Relaxed crystal structures

K5Li3Ti8O8(AsO4)8 (P1), relaxed in r2SCANh:
{"group": "P1", "cell": {"a": 6.586, "b": 10.737, "c": 13.006, "alpha": 90.01, "beta": 89.86, "gamma": 89.47}, "sites": [["K", "1a", 0, 0, 0], ["K", "1a", 0.0055, 0.2389, 0.2382], ["K", "1a", 0.4293, 0.5022, 0.2482], ["K", "1a", 0.5045, 0.4994, 0.7451], ["K", "1a", 0.9135, 0.0009, 0.518], ["Li", "1a", 0.1509, 0.2729, 0.7327], ["Li", "1a", 0.2664, 0.771, 0.5259], ["Li", "1a", 0.6502, 0.7738, 0.0255], ["Ti", "1a", 0.1979, 0.3017, 0.4989], ["Ti", "1a", 0.2206, 0.8023, 0.7614], ["Ti", "1a", 0.4431, 0.0558, 0.3739], ["Ti", "1a", 0.4844, 0.0564, 0.8739], ["Ti", "1a", 0.7001, 0.8033, 0.2586], ["Ti", "1a", 0.7188, 0.3042, 0.9996], ["Ti", "1a", 0.9356, 0.555, 0.3854], ["Ti", "1a", 0.9838, 0.5554, 0.885], ["As", "1a", 0.04, 0.5451, 0.6331], ["As", "1a", 0.1991, 0.798, 0.3124], ["As", "1a", 0.2211, 0.2969, 0.9461], ["As", "1a", 0.3777, 0.0416, 0.6267], ["As", "1a", 0.5393, 0.0466, 0.1244], ["As", "1a", 0.696, 0.298, 0.4488], ["As", "1a", 0.7199, 0.796, 0.812], ["As", "1a", 0.8825, 0.5442, 0.1313], ["O", "1a", 0.0212, 0.2596, 0.0188], ["O", "1a", 0.0265, 0.5307, 0.2375], ["O", "1a", 0.0413, 0.5588, 0.0306], ["O", "1a", 0.1491, 0.4212, 0.412], ["O", "1a", 0.1569, 0.6817, 0.3986], ["O", "1a", 0.168, 0.4077, 0.6298], ["O", "1a", 0.1701, 0.6678, 0.8489], ["O", "1a", 0.1753, 0.4139, 0.862], ["O", "1a", 0.2118, 0.1602, 0.623], ["O", "1a", 0.2071, 0.661, 0.6366], ["O", "1a", 0.2447, 0.9163, 0.3949], ["O", "1a", 0.247, 0.1697, 0.4082], ["O", "1a", 0.248, 0.9062, 0.6296], ["O", "1a", 0.2603, 0.1811, 0.8588], ["O", "1a", 0.2668, 0.924, 0.8444], ["O", "1a", 0.3823, 0.0662, 0.2263], ["O", "1a", 0.3898, 0.0395, 0.0198], ["O", "1a", 0.4028, 0.7597, 0.2423], ["O", "1a", 0.4196, 0.3275, 0.0207], ["O", "1a", 0.4947, 0.3258, 0.5237], ["O", "1a", 0.5181, 0.7582, 0.7419], ["O", "1a", 0.5223, 0.0339, 0.5208], ["O", "1a", 0.5361, 0.0562, 0.7268], ["O", "1a", 0.6503, 0.9264, 0.3427], ["O", "1a", 0.6597, 0.1781, 0.3665], ["O", "1a", 0.6638, 0.9077, 0.1287], ["O", "1a", 0.6685, 0.1689, 0.9084], ["O", "1a", 0.6717, 0.9133, 0.896], ["O", "1a", 0.7217, 0.6655, 0.1359], ["O", "1a", 0.7113, 0.1581, 0.1165], ["O", "1a", 0.7389, 0.4201, 0.3707], ["O", "1a", 0.752, 0.6698, 0.3467], ["O", "1a", 0.7485, 0.4118, 0.1251], ["O", "1a", 0.7623, 0.6811, 0.8998], ["O", "1a", 0.7713, 0.4228, 0.9135], ["O", "1a", 0.8853, 0.5622, 0.5317], ["O", "1a", 0.8932, 0.5394, 0.7385], ["O", "1a", 0.9011, 0.2612, 0.5185], ["O", "1a", 0.92, 0.8277, 0.7385], ["O", "1a", 0.9992, 0.8297, 0.2381]]}

K2SrTi10O22 (Cm), relaxed in r2SCANh:
{"group": "Cm", "cell": {"a": 15.347, "b": 3.769, "c": 15.49, "beta": 103.04}, "sites": [["K", "2a", 0.0003, 0, 0.0025], ["K", "2a", 0.0712, 0, 0.7008], ["Sr", "2a", 0.1149, 0, 0.3268], ["Ti", "2a", 0.3137, 0, 0.995], ["Ti", "2a", 0.3559, 0, 0.5942], ["Ti", "2a", 0.3937, 0, 0.1962], ["Ti", "2a", 0.4176, 0, 0.8015], ["Ti", "2a", 0.4587, 0, 0.4072], ["Ti", "2a", 0.6549, 0, 0.9162], ["Ti", "2a", 0.6951, 0, 0.5235], ["Ti", "2a", 0.7237, 0, 0.121], ["Ti", "2a", 0.7604, 0, 0.7261], ["Ti", "2a", 0.8029, 0, 0.3218], ["O", "2a", 0.183, 0, 0.9292], ["O", "2a", 0.222, 0, 0.5212], ["O", "2a", 0.2574, 0, 0.1181], ["O", "2a", 0.2888, 0, 0.7159], ["O", "2a", 0.3319, 0, 0.3143], ["O", "2a", 0.3712, 0, 0.9102], ["O", "2a", 0.4164, 0, 0.5079], ["O", "2a", 0.4197, 0, 0.0889], ["O", "2a", 0.4491, 0, 0.6888], ["O", "2a", 0.4975, 0, 0.278], ["O", "2a", 0.5363, 0, 0.8626], ["O", "2a", 0.5805, 0, 0.4458], ["O", "2a", 0.6254, 0, 0.0357], ["O", "2a", 0.6615, 0, 0.6287], ["O", "2a", 0.693, 0, 0.2301], ["O", "2a", 0.6983, 0, 0.8086], ["O", "2a", 0.7393, 0, 0.4018], ["O", "2a", 0.7858, 0, 0.0059], ["O", "2a", 0.8229, 0, 0.5999], ["O", "2a", 0.8583, 0, 0.2021], ["O", "2a", 0.8903, 0, 0.7926], ["O", "2a", 0.9359, 0, 0.3858]]}

Ti2SnO6 (Pnnm), relaxed in r2SCANh:
{"group": "Pnnm", "cell": {"a": 13.929, "b": 4.639, "c": 3.025}, "sites": [["Sn", "2a", 0, 0, 0], ["Ti", "4g", 0.3303, 0.0013, 0], ["O", "4g", 0.1059, 0.3144, 0], ["O", "4g", 0.4311, 0.2967, 0], ["O", "4g", 0.2323, 0.6965, 0]]}

Ti2SnO6 (P-421m), relaxed in r2SCANh:
{"group": "P-42_1m", "cell": {"a": 4.631, "c": 9.118}, "sites": [["Sn", "2c", 0, 0.5, 0.0867], ["Ti", "2c", 0, 0.5, 0.4199], ["Ti", "2c", 0, 0.5, 0.7399], ["O", "4e", 0.3088, 0.8088, 0.092], ["O", "4e", 0.3057, 0.8057, 0.419], ["O", "4e", 0.3009, 0.8009, 0.7376]]}
